Relaxed structures: Pt2Se3

In Pt2Se3, every Pt atom was replaced by Ni, Pd or Ir. Each began in the structure of Pt2Se3, and the atoms and the lattice relaxed within its symmetry.

Pt2Se3 (R-3m), relaxed in r2SCAN+rVV10 (VASP):
{"group": "R-3m", "cell": {"a": 3.744, "c": 50.274}, "sites": [["Pt", "6c", 0, 0, 0.0516], ["Pt", "6c", 0, 0, 0.1507], ["Se", "6c", 0, 0, 0.2558], ["Se", "6c", 0, 0, 0.3593], ["Se", "6c", 0, 0, 0.4615]]}

Ni2Se3 (R-3m), relaxed in rev-vdW-DF2 (VASP):
{"group": "R-3m", "cell": {"a": 3.576, "c": 46.921}, "sites": [["Ni", "6c", 0, 0, 0.0514], ["Ni", "6c", 0, 0, 0.1527], ["Se", "6c", 0, 0, 0.2558], ["Se", "6c", 0, 0, 0.3588], ["Se", "6c", 0, 0, 0.4636]]}

Pd2Se3 (R-3m), relaxed in r2SCAN+rVV10 (VASP):
{"group": "R-3m", "cell": {"a": 3.753, "c": 48.264}, "sites": [["Pd", "6c", 0, 0, 0.0507], ["Pd", "6c", 0, 0, 0.1507], ["Se", "6c", 0, 0, 0.2557], ["Se", "6c", 0, 0, 0.3574], ["Se", "6c", 0, 0, 0.4603]]}

Pd2Se3 (R-3m), relaxed in rev-vdW-DF2 (VASP):
{"group": "R-3m", "cell": {"a": 3.776, "c": 47.656}, "sites": [["Pd", "6c", 0, 0, 0.0506], ["Pd", "6c", 0, 0, 0.1506], ["Se", "6c", 0, 0, 0.2553], ["Se", "6c", 0, 0, 0.3569], ["Se", "6c", 0, 0, 0.4596]]}

Ir2Se3 (R-3m), unstable to distortion according to a learned potential, relaxed in r2SCAN+rVV10 (VASP):
{"group": "R-3m", "cell": {"a": 3.69, "c": 50.864}, "sites": [["Ir", "6c", 0, 0, 0.0499], ["Ir", "6c", 0, 0, 0.1483], ["Se", "6c", 0, 0, 0.2583], ["Se", "6c", 0, 0, 0.3576], ["Se", "6c", 0, 0, 0.4616]]}

Ir2Se3 (R-3m), unstable to distortion according to a learned potential, relaxed in rev-vdW-DF2 (VASP):
{"group": "R-3m", "cell": {"a": 3.714, "c": 50.437}, "sites": [["Ir", "6c", 0, 0, 0.05], ["Ir", "6c", 0, 0, 0.1484], ["Se", "6c", 0, 0, 0.2579], ["Se", "6c", 0, 0, 0.3573], ["Se", "6c", 0, 0, 0.4614]]}

Ni2Se3 (R-3m), held on the lattice of Pt2Se3, relaxed in r2SCAN+rVV10 (VASP):
{"group": "R-3m", "cell": {"a": 3.744, "c": 50.292}, "sites": [["Ni", "6c", 0, 0, 0.0579], ["Ni", "6c", 0, 0, 0.1542], ["Se", "6c", 0, 0, 0.2524], ["Se", "6c", 0, 0, 0.3682], ["Se", "6c", 0, 0, 0.4684]]}

Ni2Se3 (R-3m), held on the lattice of Pt2Se3, relaxed in rev-vdW-DF2 (VASP):
{"group": "R-3m", "cell": {"a": 3.774, "c": 49.149}, "sites": [["Ni", "6c", 0, 0, 0.0511], ["Ni", "6c", 0, 0, 0.1535], ["Se", "6c", 0, 0, 0.2584], ["Se", "6c", 0, 0, 0.3609], ["Se", "6c", 0, 0, 0.4671]]}
